Relaxed structures: In0.625Al0.0625Ga0.3125As/In0.75Al0.25As0.9375Sb0.0625 on GaP0.25Sb0.75(001)

Each layer is strained to the substrate's lattice, and an alloy is one quasirandom cell.

Bulk In0.625Al0.0625Ga0.3125As, strained in its (001) plane (In0.625Al0.0625Ga0.3125As), relaxed in r2SCAN+rVV10:
{"group": "Pm", "cell": {"a": 8.402, "b": 8.402, "c": 11.812, "beta": 90.0}, "sites": [["Al", "1b", 0.5029, 0.5, 0.058], ["As", "1a", 0.25, 0, 0.4377], ["As", "1a", 0.2619, 0, 0.9421], ["As", "1a", 0.737, 0, 0.9284], ["As", "1a", 0.7504, 0, 0.4326], ["As", "1b", 0.2495, 0.5, 0.952], ["As", "1b", 0.2635, 0.5, 0.4478], ["As", "1b", 0.7375, 0.5, 0.4428], ["As", "1b", 0.7492, 0.5, 0.9382], ["As", "2c", 0.5016, 0.2499, 0.17], ["As", "2c", 0.5113, 0.2625, 0.6899], ["As", "2c", 0.9882, 0.2498, 0.6996], ["As", "2c", 0.9994, 0.2628, 0.1802], ["Ga", "1a", 0.5037, 0, 0.0564], ["Ga", "1b", 0.5049, 0.5, 0.5676], ["Ga", "1b", 0.9958, 0.5, 0.059], ["Ga", "2c", 0.7455, 0.2545, 0.8166], ["In", "1a", 0.5043, 0, 0.5667], ["In", "1a", 0.9951, 0, 0.058], ["In", "1a", 0.9959, 0, 0.5672], ["In", "1b", 0.9964, 0.5, 0.5676], ["In", "2c", 0.2538, 0.2548, 0.8167], ["In", "2c", 0.2554, 0.2545, 0.3086], ["In", "2c", 0.7456, 0.2546, 0.3073]]}

Bulk In0.75Al0.25As0.9375Sb0.0625, strained in its (001) plane (4 Al, 15 As, 12 In and 1 Sb atoms), relaxed in r2SCAN+rVV10:
32
Lattice="8.4018 0 0 0 8.4018 0 0 0 12.1451" pbc="T T T"
In 8.386 0.029 0.733
In 8.388 4.179 0.725
In 4.216 0.118 0.816
Al 4.219 4.086 0.808
As 2.183 4.165 2.189
As 6.222 4.179 2.213
As 2.078 0.017 2.334
As 6.324 0.01 2.358
In 2.101 2.147 3.846
In 6.299 2.15 3.849
In 2.117 6.241 3.827
In 6.285 6.243 3.83
As 4.2 2.199 5.407
As 8.4 2.216 5.383
As 4.212 6.198 5.432
As 8.391 6.191 5.405
In 8.377 0.029 6.829
Al 8.383 4.174 6.837
In 4.223 0.012 6.857
Al 4.218 4.181 6.853
As 2.09 4.176 8.147
As 6.31 4.084 8.241
As 2.094 0.023 8.346
As 6.304 0.12 8.438
In 2.122 2.16 9.848
Al 6.292 2.156 9.84
In 2.036 6.246 9.752
In 6.359 6.254 9.754
As 8.305 2.114 11.266
As 4.307 2.213 11.355
Sb 4.196 6.212 11.447
As 8.401 6.299 11.359

A superlattice of the two layers (7 Al, 47 As, 7 Ga, 34 In and 1 Sb atoms), relaxed in r2SCAN:
96
Lattice="8.4018 0 0 0 8.4018 0 0 0 35.937" pbc="T T T"
Ga 4.196 0.001 0.712
Ga 0.007 4.208 0.694
Al 4.198 4.195 0.69
In 0.005 8.386 0.713
As 2.108 4.189 2.03
As 6.298 4.191 2.02
As 6.19 0.009 2.142
As 2.212 0.011 2.153
In 2.144 6.26 3.629
In 6.259 6.259 3.623
In 2.139 2.143 3.684
In 6.263 2.143 3.675
As 8.401 6.301 5.105
As 8.399 2.095 5.195
As 4.203 6.191 5.235
As 4.203 2.209 5.315
Ga 4.202 4.241 6.717
In 8.401 4.24 6.7
In 4.202 8.363 6.717
In 8.401 8.355 6.708
As 2.203 4.294 8.157
As 6.199 4.294 8.158
As 2.098 8.298 8.272
As 6.304 8.298 8.273
In 2.137 2.13 9.656
In 6.264 2.13 9.657
Ga 2.138 6.26 9.651
Ga 6.263 6.26 9.652
As -0.001 6.188 10.968
As -0.001 2.199 11.145
As 4.201 6.289 11.08
As 4.201 2.097 11.252
Al 4.201 4.229 12.503
Ga 8.4 4.238 12.488
In 8.4 8.35 12.5
Ga 4.201 8.359 12.504
As 2.102 4.23 13.827
As 6.298 4.23 13.832
As 2.21 8.378 13.933
As 6.19 8.379 13.937
In 2.139 2.136 15.42
In 6.26 2.136 15.428
In 2.146 6.27 15.471
In 6.254 6.27 15.476
As 0.003 2.084 16.931
As 0.001 6.319 16.953
As 4.195 2.211 17.061
As 4.197 6.202 17.094
In 0.004 0.003 18.524
In 4.195 0.012 18.53
In 0.005 4.199 18.468
Al 4.194 4.203 18.508
As 2.192 4.217 19.934
As 6.208 4.207 19.911
As 2.098 8.39 20.101
As 6.302 8.399 20.08
In 2.122 2.161 21.55
In 6.277 2.163 21.539
In 2.114 6.242 21.612
In 6.287 6.241 21.564
As 4.204 2.208 23.13
As 8.395 2.226 23.066
As 4.226 6.2 23.18
As 8.377 6.197 23.153
In 8.374 0.052 24.543
In 4.227 0.024 24.586
Al 4.221 4.181 24.583
Al 8.38 4.167 24.551
As 2.086 4.173 25.861
As 6.315 4.081 25.959
As 2.089 0.029 26.065
As 6.311 0.127 26.162
In 2.035 6.244 27.466
In 6.361 6.253 27.469
In 2.117 2.165 27.567
Al 6.297 2.162 27.556
As 8.302 2.129 28.987
As 4.311 2.221 29.058
As 8.401 6.286 29.078
Sb 4.197 6.205 29.161
In 8.383 0.031 30.572
In 8.383 4.18 30.614
In 4.223 0.124 30.651
Al 4.224 4.076 30.666
As 2.2 4.149 32.055
As 6.205 4.171 32.101
As 2.08 0.034 32.151
As 6.326 0.018 32.196
In 2.146 6.264 33.631
In 2.117 2.125 33.712
In 6.286 2.127 33.728
In 6.259 6.266 33.682
As 0.005 2.2 35.237
As 0.015 6.192 35.176
As 4.197 2.094 35.31
As 4.188 6.302 35.298
